Relaxed crystal structures

Ca2BiN (Cmcm), relaxed in r2SCAN+rVV10:
{"group": "Cmcm", "cell": {"a": 3.568, "b": 19.183, "c": 5.343}, "sites": [["Ca", "4c", 0, 0.7181, 0.25], ["Ca", "4c", 0, 0.8817, 0.25], ["Bi", "4c", 0, 0.539, 0.25], ["N", "4c", 0, 0.3006, 0.25]]}

Ba2TlN (Cmcm), relaxed in r2SCAN+rVV10:
{"group": "Cmcm", "cell": {"a": 3.788, "b": 21.698, "c": 5.744}, "sites": [["Ba", "4c", 0, 0.7151, 0.25], ["Ba", "4c", 0, 0.8876, 0.25], ["Tl", "4c", 0, 0.5384, 0.25], ["N", "4c", 0, 0.3018, 0.25]]}

Ba2BiN (Cmcm), relaxed in r2SCAN+rVV10:
{"group": "Cmcm", "cell": {"a": 3.853, "b": 21.88, "c": 5.776}, "sites": [["Ba", "4c", 0, 0.7145, 0.25], ["Ba", "4c", 0, 0.8845, 0.25], ["Bi", "4c", 0, 0.5319, 0.25], ["N", "4c", 0, 0.2999, 0.25]]}

Ra2TlN (Cmcm), relaxed in r2SCAN+rVV10:
{"group": "Cmcm", "cell": {"a": 3.913, "b": 22.136, "c": 5.934}, "sites": [["Ra", "4c", 0, 0.7145, 0.25], ["Ra", "4c", 0, 0.8894, 0.25], ["Tl", "4c", 0, 0.5384, 0.25], ["N", "4c", 0, 0.302, 0.25]]}
